Relaxed point defects in Si3As4 (P-43m)

Each is one defect in a periodic cell, named by the atoms that it adds and removes. Nearby atoms may have rearranged, and its site needn't be the most stable one. Unless it was free, the lattice is the bulk crystal's, which may come from another functional.

One As vacancy (As31Si24, charge +3), loosely relaxed in r2SCAN:
55
Lattice="10.6551 0 0 0 10.6551 0 0 0 10.6551" pbc="T T T"
Si 2.442 2.747 0.104
As 6.561 1.17 1.165
As 4.084 4.072 1.221
As 1.241 6.518 1.229
As 6.503 6.516 1.227
As 9.457 9.386 1.199
As 3.992 9.553 1.235
As 9.581 3.92 1.255
Si 0.884 2.206 2.208
Si 5.403 2.639 2.646
Si 8.032 5.229 2.644
Si 2.438 0.098 2.742
Si 2.719 5.367 2.704
Si 0.041 7.964 2.688
Si 5.315 8.078 2.673
Si 8.029 10.624 2.656
As 9.593 1.278 3.902
As 1.24 3.911 3.902
As 4.078 1.216 4.075
As 6.49 4.151 4.144
As 9.443 6.485 4.114
As 4.156 6.587 4.148
As 1.042 9.481 4.242
As 6.497 9.548 4.186
Si 8.04 2.657 5.236
Si 2.656 8.036 5.34
Si 7.967 7.978 5.292
Si 2.707 2.703 5.367
As 1.231 1.227 6.519
As 6.5 1.232 6.495
As 9.45 4.126 6.493
As 6.52 6.525 6.523
As 9.408 9.438 6.526
As 4.132 9.474 6.549
As 4.143 4.156 6.573
As 1.218 6.563 6.55
Si 0.038 2.681 7.973
Si 2.649 5.339 8.026
Si 7.969 5.295 7.981
Si 0.027 8.019 8.012
Si 5.349 7.998 7.998
Si 2.634 10.625 8.028
Si 7.927 10.621 7.982
Si 5.317 2.684 8.062
As 9.444 1.198 9.388
As 9.419 6.526 9.434
As 3.985 1.255 9.529
As 1.042 4.247 9.483
As 6.487 4.196 9.537
As 4.122 6.555 9.467
As 1.102 9.535 9.526
As 6.422 9.517 9.511
Si 8.015 2.664 10.623
Si 2.629 8.032 10.634
Si 7.935 7.99 10.614

One As vacancy (As31Si24, charge -3), loosely relaxed in r2SCAN:
55
Lattice="10.6551 0 0 0 10.6551 0 0 0 10.6551" pbc="T T T"
Si 8.004 2.703 0.009
Si 2.685 8.021 0.018
Si 7.997 8.026 0.003
Si 2.322 2.468 0.27
As 4.044 4.025 1.144
As 6.55 1.198 1.194
As 9.512 4.034 1.228
As 1.235 6.515 1.21
As 6.559 6.536 1.22
As 9.495 9.462 1.232
As 4.029 9.495 1.285
Si 0.461 2.351 2.35
Si 2.309 0.276 2.465
Si 8.017 5.245 2.626
Si 5.313 8.03 2.646
Si 8.004 0.011 2.698
Si 5.303 2.664 2.658
Si 2.693 5.284 2.67
Si 0.039 7.996 2.702
As 4.04 1.149 4.014
As 9.513 1.234 4.024
As 1.181 4.055 4.049
As 4.158 6.519 4.102
As 9.45 6.501 4.092
As 6.485 4.16 4.158
As 1.15 9.509 4.173
As 6.48 9.507 4.17
Si 8.019 2.63 5.241
Si 2.693 2.676 5.276
Si 2.66 8.002 5.277
Si 8.005 8.01 5.297
As 1.239 1.215 6.51
As 6.56 1.224 6.531
As 4.157 4.107 6.514
As 9.454 4.098 6.495
As 1.242 6.508 6.506
As 6.573 6.545 6.541
As 4.13 9.436 6.525
As 9.468 9.462 6.532
Si 2.685 0.018 8.015
Si 7.997 0.006 8.023
Si 0.038 2.704 7.991
Si 5.318 2.653 8.023
Si 2.661 5.281 8.001
Si 8.006 5.301 8.005
Si 0.037 8.003 7.996
Si 5.361 8.024 8.019
As 4.129 6.534 9.433
As 9.494 1.235 9.46
As 4.032 1.287 9.484
As 1.153 4.17 9.506
As 6.481 4.175 9.505
As 9.469 6.539 9.454
As 1.185 9.507 9.504
As 6.469 9.543 9.541

One As vacancy (As31Si24, charge +1), loosely relaxed in r2SCAN:
55
Lattice="10.6551 0 0 0 10.6551 0 0 0 10.6551" pbc="T T T"
Si 2.668 8.047 0.004
Si 2.413 2.728 0.088
As 6.594 1.185 1.18
As 9.603 4.013 1.161
As 4.041 4.051 1.21
As 1.253 6.542 1.206
As 6.511 6.49 1.22
As 9.456 9.401 1.18
As 4.049 9.545 1.254
Si 0.621 2.282 2.272
Si 5.383 2.645 2.643
Si 8.035 5.232 2.633
Si 2.417 0.091 2.721
Si 2.693 5.362 2.694
Si 0.005 7.973 2.669
Si 5.313 8.048 2.688
Si 8.036 10.623 2.667
As 1.207 3.937 3.931
As 9.607 1.167 4.002
As 4.042 1.213 4.05
As 6.501 4.149 4.146
As 9.467 6.481 4.091
As 4.141 6.56 4.159
As 1.018 9.482 4.245
As 6.511 9.517 4.188
Si 8.036 2.637 5.228
Si 2.645 8.03 5.332
Si 8.003 7.976 5.284
Si 2.692 2.698 5.358
As 1.25 1.209 6.536
As 6.513 1.222 6.486
As 9.468 4.096 6.475
As 6.556 6.529 6.523
As 9.434 9.438 6.542
As 4.125 9.468 6.539
As 4.143 4.161 6.555
As 1.207 6.579 6.575
Si 2.664 0.007 8.042
Si 0.006 2.675 7.966
Si 5.312 2.691 8.045
Si 2.647 5.334 8.024
Si 8.002 5.285 7.969
Si 0.036 8.042 8.043
Si 5.349 7.996 7.99
Si 7.937 10.636 7.987
As 9.458 1.19 9.398
As 9.431 6.54 9.435
As 4.043 1.258 9.541
As 6.51 4.194 9.511
As 1.018 4.253 9.474
As 4.125 6.546 9.46
As 1.155 9.546 9.544
As 6.426 9.515 9.51
Si 8.034 2.674 10.619
Si 7.934 7.988 10.632

One As vacancy (As31Si24, charge -1), loosely relaxed in r2SCAN:
55
Lattice="10.6551 0 0 0 10.6551 0 0 0 10.6551" pbc="T T T"
Si 2.452 2.224 0.412
As 6.57 1.206 1.202
As 3.981 3.924 1.209
As 9.47 4.117 1.213
As 1.248 6.521 1.203
As 6.536 6.516 1.22
As 4.156 9.429 1.165
As 9.468 9.444 1.184
Si 2.551 0.313 2.239
Si 0.231 2.569 2.496
Si 8.018 0.002 2.679
Si 5.39 2.686 2.687
Si 2.666 5.306 2.698
Si 7.992 5.293 2.674
Si 0.03 8.015 2.651
Si 5.349 8.021 2.671
As 4.012 1.2 3.948
As 1.122 9.622 4.037
As 9.507 1.241 4.07
As 1.143 4.155 4.144
As 4.141 6.55 4.117
As 9.475 6.535 4.096
As 6.471 4.205 4.202
As 6.496 9.524 4.178
Si 2.637 8.059 5.242
Si 2.657 2.692 5.297
Si 8.002 2.674 5.273
Si 8.009 8.009 5.295
As 1.241 1.201 6.52
As 6.54 1.23 6.514
As 4.133 4.111 6.542
As 9.476 4.097 6.522
As 6.585 6.535 6.533
As 1.217 6.561 6.547
As 4.131 9.445 6.501
As 9.487 9.45 6.509
Si 0.03 2.662 8.01
Si 5.325 2.662 8.029
Si 2.626 5.24 8.048
Si 8.01 5.291 8.001
Si 0.038 8.026 8.013
Si 5.333 7.992 7.986
Si 2.693 10.649 8.005
Si 7.981 10.639 7.984
As 9.466 1.193 9.437
As 4.13 6.495 9.428
As 9.489 6.519 9.432
As 4.114 1.192 9.469
As 6.486 4.18 9.511
As 1.189 9.521 9.516
As 6.463 9.507 9.5
As 1.1 4.059 9.614
Si 8.007 2.687 10.645
Si 2.69 7.995 10.63
Si 7.983 7.988 10.632

One As vacancy (As31Si24, charge +2, atomic moments summing to 0.6 μB), loosely relaxed in r2SCAN:
55
Lattice="10.6551 0 0 0 10.6551 0 0 0 10.6551" pbc="T T T"
Si 2.418 2.741 0.109
As 6.575 1.182 1.176
As 9.589 3.977 1.198
As 4.07 4.068 1.208
As 1.247 6.529 1.218
As 6.502 6.51 1.219
As 9.458 9.397 1.193
As 4.007 9.557 1.249
Si 0.811 2.208 2.208
Si 5.387 2.644 2.647
Si 8.032 5.238 2.633
Si 2.418 0.109 2.737
Si 2.711 5.362 2.696
Si 0.026 7.967 2.679
Si 5.309 8.068 2.678
Si 8.029 10.622 2.664
As 1.227 3.903 3.896
As 9.6 1.213 3.958
As 4.068 1.207 4.07
As 6.501 4.15 4.143
As 9.451 6.486 4.103
As 4.148 6.576 4.152
As 1.034 9.479 4.244
As 6.498 9.531 4.189
Si 8.037 2.642 5.236
Si 2.651 8.033 5.339
Si 7.982 7.979 5.29
Si 2.705 2.699 5.359
As 1.242 1.22 6.527
As 6.505 1.222 6.497
As 9.456 4.111 6.485
As 6.535 6.527 6.524
As 9.419 9.438 6.534
As 4.128 9.472 6.546
As 4.143 4.159 6.566
As 1.212 6.567 6.559
Si 0.023 2.678 7.97
Si 2.649 5.34 8.026
Si 7.983 5.291 7.976
Si 0.034 8.027 8.026
Si 5.35 7.999 7.996
Si 2.648 10.643 8.035
Si 7.933 10.629 7.988
Si 5.312 2.685 8.056
As 9.45 1.196 9.397
As 9.42 6.532 9.438
As 4.004 1.26 9.539
As 1.035 4.249 9.476
As 6.493 4.197 9.522
As 4.124 6.553 9.466
As 1.127 9.538 9.533
As 6.422 9.518 9.513
Si 8.021 2.673 10.621
Si 2.646 8.04 10.649
Si 7.936 7.993 10.627

One As vacancy (As31Si24, charge -2, atomic moments summing to 0.5 μB), loosely relaxed in r2SCAN:
55
Lattice="10.6551 0 0 0 10.6551 0 0 0 10.6551" pbc="T T T"
Si 2.321 2.265 0.421
As 6.56 1.203 1.2
As 3.973 3.923 1.183
As 9.483 4.104 1.205
As 1.247 6.511 1.204
As 6.548 6.525 1.217
As 4.124 9.44 1.209
As 9.485 9.45 1.202
Si 2.496 0.279 2.334
Si 0.293 2.535 2.438
Si 8.021 0.01 2.68
Si 5.346 2.671 2.681
Si 2.678 5.287 2.687
Si 7.999 5.278 2.656
Si 0.045 8.007 2.67
Si 5.339 8.014 2.666
As 4.049 1.166 4.001
As 9.527 1.247 4.037
As 1.148 4.135 4.118
As 4.148 6.528 4.113
As 9.466 6.526 4.092
As 1.156 9.573 4.083
As 6.477 4.185 4.182
As 6.497 9.519 4.173
Si 2.668 2.68 5.276
Si 8.012 2.655 5.256
Si 2.651 8.037 5.255
Si 8.01 8.012 5.303
As 1.238 1.207 6.51
As 6.555 1.227 6.526
As 4.136 4.103 6.523
As 9.461 4.099 6.508
As 1.237 6.547 6.524
As 6.576 6.545 6.54
As 4.13 9.444 6.513
As 9.482 9.461 6.519
Si 2.694 0.014 8.01
Si 0.041 2.69 7.996
Si 5.31 2.651 8.025
Si 2.635 5.257 8.022
Si 8.006 5.298 8.002
Si 0.038 8.016 8.001
Si 5.337 8.008 8.005
Si 7.994 10.652 8.005
As 9.486 1.222 9.447
As 4.127 6.504 9.43
As 9.483 6.53 9.441
As 4.065 1.244 9.48
As 1.131 4.112 9.549
As 6.479 4.173 9.503
As 1.192 9.515 9.506
As 6.46 9.533 9.52
Si 2.69 8.001 10.647
Si 7.989 8.009 10.635
Si 8.004 2.694 10.651

One Si vacancy (As32Si23, charge -4), loosely relaxed in r2SCAN:
55
Lattice="10.6551 0 0 0 10.6551 0 0 0 10.6551" pbc="T T T"
Si 7.989 2.727 0.021
Si 2.63 8.04 0.013
Si 2.616 2.61 0.063
As 6.536 1.177 1.177
As 9.473 4.001 1.234
As 4.153 4.097 1.19
As 1.257 6.504 1.242
As 6.522 6.54 1.199
As 9.438 9.431 1.214
As 4.109 9.452 1.224
As 1.17 1.314 1.31
Si 2.613 0.066 2.608
Si 8.016 5.228 2.55
Si 5.348 8.029 2.65
Si 7.993 0.025 2.723
Si 5.364 2.66 2.657
Si 2.696 5.274 2.747
Si 0.014 7.993 2.67
As 9.479 1.256 3.978
As 4.152 1.194 4.093
As 1.231 4.137 4.13
As 6.519 4.151 4.147
As 4.188 6.549 4.095
As 9.443 6.482 4.052
As 1.143 9.526 4.157
As 6.482 9.5 4.159
Si 8.021 2.556 5.222
Si 2.694 2.753 5.268
Si 2.636 7.974 5.273
Si 8.009 7.995 5.275
As 1.256 1.247 6.499
As 6.525 1.205 6.534
As 4.187 4.101 6.54
As 9.447 4.057 6.479
As 1.182 6.467 6.464
As 6.576 6.516 6.515
As 4.077 9.422 6.542
As 9.491 9.452 6.478
Si 2.631 0.016 8.033
Si 0.014 2.672 7.991
Si 5.348 2.656 8.02
Si 2.637 5.275 7.97
Si 8.01 5.275 7.992
Si 0.068 8.019 8.009
Si 5.352 7.996 7.991
Si 7.996 10.643 7.962
As 4.11 1.228 9.442
As 9.433 1.216 9.427
As 4.075 6.549 9.417
As 9.494 6.487 9.444
As 1.146 4.158 9.523
As 6.48 4.163 9.496
As 6.515 9.49 9.488
As 1.106 9.582 9.575
Si 7.999 7.966 10.641

One Si vacancy (As32Si23, charge -2), relaxed in r2SCAN:
55
Lattice="10.6551 0 0 0 10.6551 0 0 0 10.6551" pbc="T T T"
Si 2.659 2.611 0.023
Si 7.971 2.614 0.049
Si 2.619 8.009 0.016
As 1.26 1.173 1.164
As 6.433 1.155 1.152
As 4.145 4.114 1.187
As 1.224 6.468 1.232
As 6.567 6.501 1.197
As 4.14 9.42 1.197
As 9.454 9.429 1.18
As 9.46 3.538 1.718
Si 2.655 0.025 2.602
Si 7.976 0.057 2.61
Si 5.321 2.675 2.672
Si 7.968 5.242 2.688
Si 2.69 5.284 2.738
Si 0.021 7.983 2.66
Si 5.416 8.031 2.665
As 9.473 1.725 3.531
As 4.139 1.186 4.106
As 9.462 6.496 4.098
As 4.168 6.595 4.08
As 1.155 9.528 4.127
As 1.261 4.218 4.213
As 6.409 4.207 4.201
As 6.537 9.547 4.186
Si 7.977 2.7 5.235
Si 2.686 2.738 5.277
Si 2.633 7.997 5.277
Si 8.008 7.993 5.291
As 1.222 1.235 6.467
As 6.573 1.203 6.486
As 9.47 4.107 6.494
As 1.19 6.474 6.463
As 6.56 6.524 6.526
As 4.076 9.431 6.535
As 9.47 9.431 6.505
As 4.164 4.082 6.583
Si 2.619 0.019 8.008
Si 0.017 2.662 7.983
Si 5.419 2.67 8.015
Si 2.632 5.283 7.984
Si 8.009 5.288 7.993
Si 0.083 8.003 8.003
Si 5.317 7.993 7.989
Si 7.989 10.623 7.97
As 4.141 1.209 9.411
As 9.446 1.178 9.424
As 4.075 6.536 9.424
As 9.465 6.508 9.432
As 1.159 4.132 9.52
As 6.531 4.184 9.541
As 6.469 9.497 9.49
As 1.114 9.582 9.581
Si 7.99 7.982 10.623

One interstitial As atom (As33Si24, charge +1), loosely relaxed in r2SCAN:
57
Lattice="10.6551 0 0 0 10.6551 0 0 0 10.6551" pbc="T T T"
Si 7.987 2.645 0.033
Si 2.612 2.857 0.041
Si 2.583 7.867 0.016
Si 7.947 8.009 0.091
As 1.25 1.206 1.132
As 6.542 1.166 1.24
As 9.462 4.078 1.226
As 9.445 9.448 1.244
As 4.168 4.133 1.275
As 1.2 6.422 1.283
As 6.494 6.539 1.258
As 4.051 9.21 1.354
Si 0.043 2.647 2.678
Si 5.315 2.62 2.704
Si 7.969 5.296 2.673
Si 10.647 7.959 2.692
Si 2.619 10.638 2.672
Si 7.984 10.632 2.734
Si 2.666 5.266 2.765
Si 5.34 7.923 2.855
As 4.088 1.151 4.133
As 9.497 1.178 4.139
As 9.433 6.489 4.132
As 1.145 4.119 4.216
As 6.477 4.136 4.163
As 4.135 6.416 4.248
As 1.135 9.488 4.163
As 6.486 9.508 4.261
Si 8.012 2.674 5.293
Si 2.619 7.951 5.285
Si 7.962 7.957 5.344
Si 2.604 2.595 5.373
As 4.063 4.247 6.372
As 6.476 1.314 6.51
As 1.133 6.546 6.501
As 4.109 9.35 6.479
As 9.384 9.435 6.545
As 1.197 1.052 6.611
As 9.486 4.075 6.551
As 6.59 6.424 6.558
Si 5.559 3.037 7.914
Si 2.559 5.312 7.95
Si 5.26 7.86 7.92
Si 7.915 0.067 7.951
Si 0.003 2.609 8.01
Si 10.62 8.009 8.007
Si 8.058 5.299 8.052
Si 2.689 10.349 8.114
As 3.579 2.131 8.623
As 9.4 1.16 9.444
As 4.063 6.442 9.419
As 6.442 9.402 9.356
As 1.005 4.264 9.502
As 9.43 6.597 9.467
As 6.588 4.29 9.608
As 1.087 9.385 9.558
As 4.332 0.11 9.914

One interstitial As atom (As33Si24, charge +3), relaxed in r2SCAN:
57
Lattice="10.6551 0 0 0 10.6551 0 0 0 10.6551" pbc="T T T"
Si 7.926 2.731 0.025
Si 2.698 7.957 0.083
As 10.48 0.174 0.178
As 6.544 1.177 1.175
As 9.476 4.116 1.178
As 4.233 4.172 1.198
As 6.479 6.423 1.199
As 1.224 6.468 1.194
As 4.185 9.432 1.193
As 1.591 1.459 1.444
As 9.198 9.057 1.449
Si 7.926 0.02 2.726
Si 5.374 2.672 2.671
Si 10.632 2.732 2.726
Si 2.694 5.293 2.673
Si 7.981 5.283 2.674
Si 5.361 7.963 2.674
Si 0.083 7.857 2.77
Si 2.792 10.571 2.765
As 9.48 1.175 4.106
As 4.137 6.518 4.121
As 4.223 1.198 4.165
As 1.174 4.198 4.196
As 6.482 4.171 4.176
As 9.455 6.428 4.171
As 1.147 9.506 4.182
As 6.457 9.483 4.196
Si 2.694 2.676 5.293
Si 7.985 2.668 5.281
Si 2.659 7.997 5.308
Si 7.979 7.963 5.294
As 6.492 1.195 6.432
As 9.459 4.166 6.427
As 1.224 1.196 6.467
As 4.14 4.124 6.515
As 1.227 6.54 6.537
As 6.531 6.517 6.516
As 4.117 9.43 6.537
As 9.46 9.432 6.469
Si 0.091 2.772 7.859
Si 7.889 10.567 7.864
Si 2.7 0.085 7.954
Si 5.363 2.674 7.96
Si 2.661 5.313 7.994
Si 7.981 5.292 7.959
Si 5.346 7.997 7.994
Si 10.571 7.955 7.955
As 9.21 1.454 9.071
As 4.187 1.197 9.429
As 4.116 6.542 9.427
As 9.458 6.468 9.429
As 1.273 9.383 9.38
As 1.152 4.188 9.505
As 6.459 4.196 9.479
As 6.471 9.504 9.508
Si 2.801 2.776 10.567
Si 7.88 7.852 10.571

One interstitial As atom (As33Si24, charge -1), loosely relaxed in r2SCAN:
57
Lattice="10.6551 0 0 0 10.6551 0 0 0 10.6551" pbc="T T T"
Si 8.02 2.72 -0.001
As 2.031 0.773 0.769
As 6.595 1.199 1.199
As 10.498 1.235 1.232
As 4.254 4.172 1.204
As 6.443 6.423 1.181
As 1.265 6.527 1.181
As 4.277 9.342 1.247
As 9.404 9.351 1.195
As 9.392 4.252 1.285
Si 8.024 -0.001 2.718
Si 5.392 2.674 2.674
Si 2.695 5.304 2.66
Si 7.894 5.368 2.698
Si 5.404 7.914 2.707
Si 0.053 7.991 2.663
Si 10.491 2.856 2.849
Si 2.866 10.543 2.757
As 4.105 6.531 4.139
As 9.472 6.521 4.087
As 1.145 9.549 4.145
As 4.251 1.205 4.171
As 9.396 1.291 4.248
As 1.22 4.196 4.193
As 6.431 4.197 4.196
As 6.521 9.452 4.16
Si 2.692 2.661 5.303
Si 2.614 8.018 5.313
Si 8.02 7.991 5.311
Si 7.898 2.702 5.367
As 6.445 1.186 6.42
As 1.263 1.18 6.527
As 4.102 4.141 6.527
As 9.475 4.088 6.523
As 1.187 6.523 6.52
As 6.578 6.507 6.508
As 4.13 9.411 6.519
As 9.462 9.433 6.511
Si 5.403 2.711 7.909
Si 7.896 10.646 7.913
Si 2.717 0.001 8.015
Si 0.054 2.662 7.994
Si 2.612 5.313 8.016
Si 8.022 5.311 7.991
Si 5.348 7.975 7.975
Si 10.648 7.997 7.992
As 4.279 1.252 9.34
As 9.4 1.196 9.353
As 4.128 6.518 9.409
As 9.463 6.516 9.43
As 1.144 4.147 9.55
As 6.519 4.163 9.45
As 1.176 9.504 9.502
As 6.456 9.469 9.468
Si 2.868 2.76 10.541
Si 7.898 7.916 10.645
Si 2.716 8.016 10.653

One interstitial As atom (As33Si24, charge -3), loosely relaxed in r2SCAN:
57
Lattice="10.6551 0 0 0 10.6551 0 0 0 10.6551" pbc="T T T"
Si 7.965 8.017 0.032
As 0.824 1.028 1.014
As 4.305 4.506 1.025
As 6.565 1.179 1.177
As 9.415 4.13 1.224
As 6.5 6.478 1.168
As 1.2 6.564 1.226
As 4.147 9.417 1.178
As 9.505 9.478 1.168
As 3.076 2.257 2.248
Si 5.335 2.639 2.64
Si 10.638 2.641 2.633
Si 2.69 5.346 2.638
Si 8.012 10.65 2.65
Si 2.69 10.65 2.642
Si 7.917 5.307 2.677
Si 5.332 7.973 2.651
Si 0.019 8.061 2.678
As 9.417 1.229 4.123
As 9.442 6.537 4.073
As 4.099 6.569 4.127
As 6.512 9.471 4.117
As 1.146 4.181 4.181
As 6.421 4.176 4.176
As 1.149 9.56 4.175
As 4.303 1.018 4.5
Si 2.69 2.636 5.34
Si 7.92 2.681 5.306
Si 7.982 7.999 5.32
Si 2.646 8.065 5.306
As 6.503 1.171 6.477
As 9.445 4.076 6.536
As 1.251 6.539 6.534
As 6.544 6.534 6.532
As 9.448 9.438 6.531
As 4.156 9.48 6.478
As 1.2 1.226 6.562
As 4.1 4.126 6.563
Si 7.963 0.031 8.015
Si 5.331 2.653 7.97
Si 7.982 5.322 7.998
Si 0.004 8.001 7.997
Si 5.294 8.017 8.017
Si 2.673 10.649 7.97
Si 0.02 2.679 8.059
Si 2.646 5.308 8.059
As 4.146 1.179 9.416
As 9.448 6.536 9.435
As 9.502 1.17 9.477
As 6.511 4.119 9.47
As 4.156 6.479 9.479
As 1.207 9.47 9.47
As 6.488 9.493 9.495
As 1.148 4.177 9.556
Si 2.676 2.632 10.645
Si 8.01 2.653 10.647
Si 2.673 7.972 10.649

One interstitial As atom (As33Si24, charge +4, atomic moments summing to 0.5 μB), relaxed in r2SCAN:
57
Lattice="10.6551 0 0 0 10.6551 0 0 0 10.6551" pbc="T T T"
As 10.638 0.018 0.017
Si 7.897 2.758 0.09
Si 2.759 7.897 0.07
As 6.504 1.198 1.198
As 4.167 4.138 1.196
As 9.457 4.152 1.198
As 1.213 6.481 1.181
As 6.517 6.488 1.196
As 4.175 9.442 1.181
As 1.465 1.448 1.446
As 9.207 9.19 1.446
Si 5.338 2.69 2.688
Si 2.667 5.299 2.67
Si 7.965 5.318 2.688
Si 0.105 7.913 2.747
Si 5.357 7.989 2.671
Si 2.743 10.55 2.746
Si 7.896 0.089 2.758
Si 10.566 2.76 2.758
As 4.165 1.199 4.135
As 9.456 1.199 4.15
As 4.143 6.512 4.098
As 9.457 6.49 4.135
As 1.153 4.207 4.205
As 6.463 4.193 4.194
As 1.145 9.511 4.207
As 6.449 9.503 4.205
Si 2.668 2.674 5.297
Si 7.967 2.689 5.319
Si 2.673 7.983 5.291
Si 7.982 7.988 5.297
As 1.215 1.183 6.478
As 6.519 1.197 6.49
As 4.145 4.101 6.511
As 9.459 4.137 6.49
As 1.251 6.487 6.487
As 6.555 6.511 6.511
As 4.169 9.404 6.486
As 9.472 9.441 6.478
Si 2.76 0.072 7.893
Si 0.107 2.747 7.911
Si 10.584 7.896 7.893
Si 7.909 10.549 7.911
Si 5.358 2.673 7.988
Si 2.672 5.291 7.982
Si 7.983 5.297 7.987
Si 5.365 7.983 7.982
As 9.21 1.446 9.19
As 1.414 9.242 9.238
As 4.175 1.183 9.439
As 4.167 6.489 9.404
As 9.473 6.481 9.439
As 1.145 4.207 9.511
As 6.451 4.205 9.504
As 6.449 9.511 9.511
Si 2.744 2.748 10.55
Si 7.907 7.911 10.55

One interstitial As atom (As33Si24, charge -2, atomic moments summing to 0.4 μB), loosely relaxed in r2SCAN:
57
Lattice="10.6551 0 0 0 10.6551 0 0 0 10.6551" pbc="T T T"
Si 7.955 8.033 0.047
As 0.846 0.913 1.149
As 4.427 4.524 1.133
As 6.556 1.18 1.184
As 9.438 4.098 1.22
As 1.226 6.544 1.222
As 6.486 6.482 1.184
As 4.139 9.426 1.191
As 9.506 9.496 1.182
As 3 2.395 2.049
Si 2.678 0.021 2.655
Si 8 0.001 2.671
Si 5.322 2.637 2.652
Si 10.625 2.613 2.678
Si 7.929 5.286 2.669
Si 2.72 5.36 2.674
Si 0.035 8.049 2.67
Si 5.325 7.986 2.677
As 9.444 6.531 4.059
As 6.506 9.479 4.139
As 9.395 1.22 4.166
As 1.145 4.183 4.192
As 6.438 4.164 4.181
As 4.108 6.589 4.17
As 1.158 9.539 4.179
As 4.23 1.066 4.378
Si 2.669 2.65 5.343
Si 7.931 2.696 5.334
Si 7.986 7.99 5.309
Si 2.635 8.056 5.334
As 6.534 1.181 6.511
As 9.455 4.105 6.526
As 1.231 6.53 6.532
As 6.553 6.52 6.532
As 9.46 9.425 6.528
As 4.151 9.456 6.506
As 1.203 1.211 6.55
As 4.115 4.113 6.551
Si 0.013 2.688 8.022
Si 5.347 2.654 7.974
Si 2.642 5.306 8.029
Si 7.992 5.321 8.009
Si 0.003 7.986 8.011
Si 5.328 8.008 8.007
Si 2.669 10.634 7.969
Si 7.977 10.645 8.004
As 4.165 1.155 9.392
As 9.483 1.186 9.445
As 6.505 4.133 9.48
As 1.123 4.195 9.522
As 4.145 6.491 9.456
As 9.437 6.541 9.456
As 1.194 9.474 9.476
As 6.478 9.506 9.491
Si 2.658 2.613 10.497
Si 7.999 2.654 10.644
Si 2.669 7.98 10.645

One interstitial Si atom (As32Si25, charge +4), relaxed in r2SCAN:
57
Lattice="10.6551 0 0 0 10.6551 0 0 0 10.6551" pbc="T T T"
Si 7.903 2.753 0.099
Si 2.751 7.905 0.061
As 6.497 1.202 1.201
As 4.124 4.104 1.191
As 9.453 4.159 1.201
As 1.214 6.484 1.175
As 6.552 6.531 1.19
As 4.172 9.441 1.176
As 1.346 1.366 1.364
As 9.29 9.309 1.365
Si 5.327 2.691 2.688
Si 2.66 5.298 2.669
Si 7.965 5.328 2.688
Si 0.119 7.949 2.715
Si 5.359 7.996 2.669
Si 2.706 10.537 2.715
Si 7.902 0.099 2.752
Si 10.556 2.753 2.752
As 4.124 1.193 4.101
As 4.147 6.509 4.093
As 9.463 6.532 4.101
As 9.452 1.204 4.157
As 1.149 4.198 4.197
As 6.457 4.199 4.198
As 1.146 9.509 4.214
As 6.458 9.507 4.197
Si 2.66 2.671 5.297
Si 7.965 2.69 5.33
Si 2.676 7.979 5.29
Si 7.985 7.995 5.296
As 1.215 1.177 6.482
As 6.552 1.192 6.531
As 4.148 4.095 6.508
As 9.464 4.104 6.531
As 1.249 6.491 6.491
As 6.561 6.508 6.508
As 4.164 9.407 6.491
As 9.478 9.441 6.482
Si 2.751 0.061 7.902
Si 0.119 2.717 7.947
Si 10.594 7.904 7.902
Si 7.939 10.537 7.947
Si 5.359 2.671 7.995
Si 2.676 5.289 7.979
Si 7.984 5.297 7.995
Si 5.366 7.98 7.979
As 9.29 1.366 9.308
As 1.362 9.293 9.292
As 4.171 1.177 9.439
As 4.163 6.492 9.406
As 9.478 6.484 9.439
As 1.145 4.213 9.509
As 6.458 4.197 9.508
As 6.442 9.51 9.509
Si 2.707 2.717 10.536
Si 7.939 7.948 10.536
Si 0.001 10.654 10.653
